Relaxed structures: P-3m1 MgAl2C2(0001) on P3121 Te(10-10)

8 cells of MgAl2C2(0001) on 3 of Te(10-10), with [1-100] along [0001]; the film is strained by +2.1% and −0.5% in the plane and −0.2% along its normal. The learned potential PET-MAD placed the film on the substrate, for up to three pairs of terminations. DFT then relaxed up to 6 Å on each side of the interface, with the rest of the substrate held and the rest of the film rigid, and the same atoms of each slab alone.

The interface (64 Al, 64 C, 32 Mg and 54 Te atoms), relaxed in r2SCAN+rVV10:
214
Lattice="0 5.9503 0 -13.3997 0 0 0 0 60.48" pbc="T T F"
Te -10.651 5.838 7.638
Te -6.184 5.838 7.638
Te -1.718 5.838 7.638
Te -12.331 1.902 8.551
Te -7.864 1.902 8.551
Te -3.398 1.902 8.551
Te -10.583 3.876 9.663
Te -6.116 3.876 9.663
Te -1.65 3.876 9.663
Te -12.827 5.936 11.559
Te -8.36 5.936 11.559
Te -3.894 5.936 11.559
Te -10.118 1.983 12.572
Te -5.651 1.983 12.572
Te -1.185 1.983 12.572
Te -12.807 3.967 13.598
Te -8.341 3.967 13.598
Te -3.874 3.967 13.598
Te -10.574 0 15.414
Te -6.107 0 15.414
Te -1.641 0 15.414
Te -12.351 1.983 16.44
Te -7.885 1.983 16.44
Te -3.418 1.983 16.44
Te -10.574 3.967 17.466
Te -6.107 3.967 17.466
Te -1.641 3.967 17.466
Te -12.807 0 19.282
Te -8.341 0 19.282
Te -3.874 0 19.282
Te -10.118 1.983 20.308
Te -5.651 1.983 20.308
Te -1.185 1.983 20.308
Te -12.807 3.967 21.334
Te -8.341 3.967 21.334
Te -3.874 3.967 21.334
Te -10.574 0 23.15
Te -6.107 0 23.15
Te -1.641 0 23.15
Te -12.351 1.983 24.176
Te -7.885 1.983 24.176
Te -3.418 1.983 24.176
Te -6.049 3.932 25.15
Te -10.607 4.015 25.21
Te -1.626 3.959 25.188
Te -8.296 5.932 26.916
Te -3.89 5.944 26.986
Te -12.787 5.899 27.35
Te -5.831 1.809 27.972
Te -10.175 1.903 28.182
Te -8.229 3.962 28.928
Te -4.156 3.932 29.026
Te -12.356 3.726 29.135
Te -1.254 0.485 29.48
Al -11.841 4.915 31.43
Al -10.189 1.9 31.493
Al -6.853 1.906 31.539
Al -0.183 2.053 31.526
Al -8.558 4.912 31.492
Al -5.195 4.91 31.482
Al -3.517 1.946 31.589
Al -1.932 4.828 31.583
C -0.226 0.019 31.668
C -8.534 2.91 32.009
C -5.189 2.927 32.033
C -10.229 5.91 32.045
C -6.87 5.896 31.989
C -11.875 2.92 32.058
C -1.852 2.94 32.148
C -3.527 5.928 32.059
Mg -8.524 0.884 33.536
Mg -10.207 3.913 33.511
Mg -6.87 3.893 33.513
Mg -5.208 0.871 33.555
Mg -11.756 0.96 33.56
Mg -1.899 0.955 33.563
Mg -0.163 3.754 33.638
Mg -3.553 3.873 33.596
C -10.203 1.819 35.145
C -6.854 1.815 35.138
C -0.149 1.832 35.112
C -11.884 4.801 35.107
C -8.527 4.795 35.132
C -5.174 4.798 35.138
C -1.82 4.808 35.132
C -3.505 1.828 35.151
Al -11.859 2.835 35.593
Al -8.526 2.831 35.571
Al -5.191 2.829 35.584
Al -1.84 2.838 35.597
Al -10.194 5.803 35.584
Al -6.855 5.803 35.585
Al -3.504 5.814 35.59
Al -0.15 5.818 35.569
Al -10.201 1.822 37.311
Al -6.851 1.822 37.311
Al -3.501 1.822 37.311
Al -0.151 1.822 37.311
Al -11.876 4.797 37.311
Al -8.526 4.797 37.311
Al -5.176 4.797 37.311
Al -1.826 4.797 37.311
C -11.876 2.829 37.771
C -8.526 2.829 37.771
C -5.176 2.829 37.771
C -1.827 2.829 37.771
C -10.201 5.804 37.771
C -6.851 5.804 37.771
C -3.501 5.804 37.771
C -0.151 5.804 37.771
Mg -11.876 0.833 39.326
Mg -8.526 0.833 39.326
Mg -5.176 0.833 39.326
Mg -1.827 0.833 39.326
Mg -10.201 3.808 39.326
Mg -6.851 3.808 39.326
Mg -3.501 3.808 39.326
Mg -0.152 3.808 39.326
C -10.201 1.811 40.88
C -6.851 1.811 40.88
C -3.501 1.811 40.88
C -0.151 1.811 40.88
C -11.876 4.787 40.88
C -8.526 4.787 40.88
C -5.176 4.787 40.88
C -1.826 4.787 40.88
Al -11.876 2.818 41.341
Al -8.526 2.818 41.341
Al -5.176 2.818 41.341
Al -1.826 2.818 41.341
Al -10.201 5.793 41.341
Al -6.851 5.793 41.341
Al -3.501 5.793 41.341
Al -0.151 5.793 41.341
Al -10.201 1.822 43.059
Al -6.851 1.822 43.059
Al -3.501 1.822 43.059
Al -0.151 1.822 43.059
Al -11.876 4.797 43.059
Al -8.526 4.797 43.059
Al -5.176 4.797 43.059
Al -1.826 4.797 43.059
C -11.876 2.829 43.519
C -8.526 2.829 43.519
C -5.176 2.829 43.519
C -1.827 2.829 43.519
C -10.201 5.804 43.519
C -6.851 5.804 43.519
C -3.501 5.804 43.519
C -0.151 5.804 43.519
Mg -11.876 0.833 45.074
Mg -8.526 0.833 45.074
Mg -5.176 0.833 45.074
Mg -1.827 0.833 45.074
Mg -10.201 3.808 45.074
Mg -6.851 3.808 45.074
Mg -3.501 3.808 45.074
Mg -0.152 3.808 45.074
C -10.201 1.811 46.629
C -6.851 1.811 46.629
C -3.501 1.811 46.629
C -0.151 1.811 46.629
C -11.876 4.787 46.629
C -8.526 4.787 46.629
C -5.176 4.787 46.629
C -1.826 4.787 46.629
Al -11.876 2.818 47.089
Al -8.526 2.818 47.089
Al -5.176 2.818 47.089
Al -1.826 2.818 47.089
Al -10.201 5.793 47.089
Al -6.851 5.793 47.089
Al -3.501 5.793 47.089
Al -0.151 5.793 47.089
Al -10.202 1.805 48.813
Al -6.852 1.805 48.813
Al -3.502 1.805 48.813
Al -0.153 1.805 48.813
Al -11.877 4.78 48.813
Al -8.527 4.78 48.813
Al -5.178 4.78 48.813
Al -1.827 4.78 48.813
C -11.876 2.812 49.27
C -8.526 2.812 49.27
C -5.176 2.812 49.27
C -1.826 2.812 49.27
C -10.201 5.787 49.27
C -6.851 5.787 49.27
C -3.501 5.787 49.27
C -0.151 5.787 49.27
Mg -11.876 0.773 50.826
Mg -8.526 0.773 50.826
Mg -5.176 0.773 50.826
Mg -1.826 0.773 50.826
Mg -10.201 3.748 50.826
Mg -6.851 3.748 50.826
Mg -3.501 3.748 50.826
Mg -0.151 3.748 50.826
C -10.202 1.715 52.416
C -6.852 1.715 52.416
C -3.502 1.715 52.416
C -0.152 1.715 52.416
C -11.877 4.69 52.416
C -8.527 4.69 52.416
C -5.177 4.69 52.416
C -1.827 4.69 52.416
Al -11.877 2.717 52.838
Al -8.527 2.717 52.838
Al -5.177 2.717 52.838
Al -1.827 2.717 52.838
Al -10.202 5.693 52.838
Al -6.852 5.693 52.838
Al -3.502 5.693 52.838
Al -0.152 5.693 52.838

The strained slab of P-3m1 MgAl2C2(0001) alone (64 Al, 64 C and 32 Mg atoms), relaxed in r2SCAN+rVV10:
160
Lattice="0 5.9503 0 -13.3997 0 0 0 0 34.56" pbc="T T F"
Al -10.052 1.894 6.648
Al -6.702 1.895 6.648
Al -3.352 1.895 6.648
Al -0.002 1.894 6.648
Al -11.727 4.87 6.648
Al -8.377 4.869 6.648
Al -5.027 4.869 6.648
Al -1.677 4.87 6.648
C -11.727 2.898 7.063
C -8.378 2.897 7.063
C -5.027 2.897 7.063
C -1.677 2.898 7.063
C -10.052 5.872 7.063
C -6.702 5.873 7.063
C -3.353 5.873 7.063
C -0.003 5.873 7.063
Mg -11.727 0.86 8.645
Mg -8.377 0.86 8.645
Mg -5.027 0.86 8.645
Mg -1.677 0.86 8.645
Mg -10.052 3.835 8.645
Mg -6.702 3.835 8.645
Mg -3.352 3.835 8.645
Mg -0.002 3.835 8.645
C -10.052 1.793 10.211
C -6.701 1.793 10.211
C -3.352 1.793 10.211
C -0.002 1.793 10.211
C -11.726 4.768 10.211
C -8.377 4.768 10.211
C -5.027 4.768 10.211
C -1.677 4.768 10.211
Al -11.727 2.801 10.667
Al -8.376 2.801 10.667
Al -5.026 2.802 10.667
Al -1.677 2.802 10.667
Al -10.052 5.777 10.667
Al -6.702 5.777 10.667
Al -3.352 5.776 10.667
Al -0.002 5.777 10.667
Al -10.051 1.791 12.392
Al -6.702 1.791 12.392
Al -3.351 1.791 12.392
Al -0.002 1.791 12.392
Al -11.726 4.766 12.392
Al -8.376 4.766 12.392
Al -5.027 4.766 12.392
Al -1.677 4.766 12.392
C -11.726 2.798 12.852
C -8.376 2.798 12.852
C -5.027 2.798 12.852
C -1.677 2.798 12.852
C -10.052 5.773 12.852
C -6.702 5.773 12.852
C -3.352 5.773 12.852
C -0.002 5.773 12.852
Mg -11.727 0.802 14.407
Mg -8.377 0.802 14.407
Mg -5.027 0.802 14.407
Mg -1.677 0.802 14.407
Mg -10.052 3.777 14.407
Mg -6.702 3.777 14.407
Mg -3.352 3.777 14.407
Mg -0.002 3.777 14.407
C -10.051 1.78 15.962
C -6.701 1.78 15.962
C -3.351 1.78 15.962
C -0.002 1.78 15.962
C -11.726 4.755 15.962
C -8.376 4.755 15.962
C -5.027 4.755 15.962
C -1.677 4.755 15.962
Al -11.726 2.787 16.422
Al -8.376 2.787 16.422
Al -5.027 2.787 16.422
Al -1.677 2.787 16.422
Al -10.051 5.762 16.422
Al -6.701 5.762 16.422
Al -3.351 5.762 16.422
Al -0.002 5.762 16.422
Al -10.051 1.791 18.14
Al -6.702 1.791 18.14
Al -3.351 1.791 18.14
Al -0.002 1.791 18.14
Al -11.726 4.766 18.14
Al -8.376 4.766 18.14
Al -5.027 4.766 18.14
Al -1.677 4.766 18.14
C -11.726 2.798 18.6
C -8.376 2.798 18.6
C -5.027 2.798 18.6
C -1.677 2.798 18.6
C -10.052 5.773 18.6
C -6.702 5.773 18.6
C -3.352 5.773 18.6
C -0.002 5.773 18.6
Mg -11.727 0.802 20.155
Mg -8.377 0.802 20.155
Mg -5.027 0.802 20.155
Mg -1.677 0.802 20.155
Mg -10.052 3.777 20.155
Mg -6.702 3.777 20.155
Mg -3.352 3.777 20.155
Mg -0.002 3.777 20.155
C -10.051 1.78 21.71
C -6.701 1.78 21.71
C -3.351 1.78 21.71
C -0.002 1.78 21.71
C -11.726 4.755 21.71
C -8.376 4.755 21.71
C -5.027 4.755 21.71
C -1.677 4.755 21.71
Al -11.726 2.787 22.17
Al -8.376 2.787 22.17
Al -5.027 2.787 22.17
Al -1.677 2.787 22.17
Al -10.051 5.762 22.17
Al -6.701 5.762 22.17
Al -3.351 5.762 22.17
Al -0.002 5.762 22.17
Al -10.053 1.774 23.895
Al -6.703 1.774 23.895
Al -3.353 1.774 23.895
Al -0.003 1.774 23.895
Al -11.727 4.749 23.895
Al -8.378 4.749 23.895
Al -5.028 4.749 23.895
Al -1.678 4.749 23.895
C -11.726 2.781 24.352
C -8.376 2.781 24.352
C -5.026 2.781 24.352
C -1.676 2.781 24.352
C -10.051 5.756 24.352
C -6.701 5.756 24.352
C -3.351 5.756 24.352
C -0.001 5.756 24.352
Mg -11.726 0.742 25.908
Mg -8.376 0.742 25.908
Mg -5.026 0.742 25.908
Mg -1.676 0.742 25.908
Mg -10.051 3.717 25.908
Mg -6.701 3.717 25.908
Mg -3.351 3.717 25.908
Mg -0.001 3.717 25.908
C -10.052 1.684 27.497
C -6.702 1.684 27.497
C -3.352 1.684 27.497
C -0.002 1.684 27.497
C -11.727 4.659 27.497
C -8.377 4.659 27.497
C -5.027 4.659 27.497
C -1.677 4.659 27.497
Al -11.727 2.686 27.92
Al -8.377 2.686 27.92
Al -5.027 2.686 27.92
Al -1.677 2.686 27.92
Al -10.052 5.661 27.92
Al -6.702 5.661 27.92
Al -3.352 5.661 27.92
Al -0.002 5.661 27.92
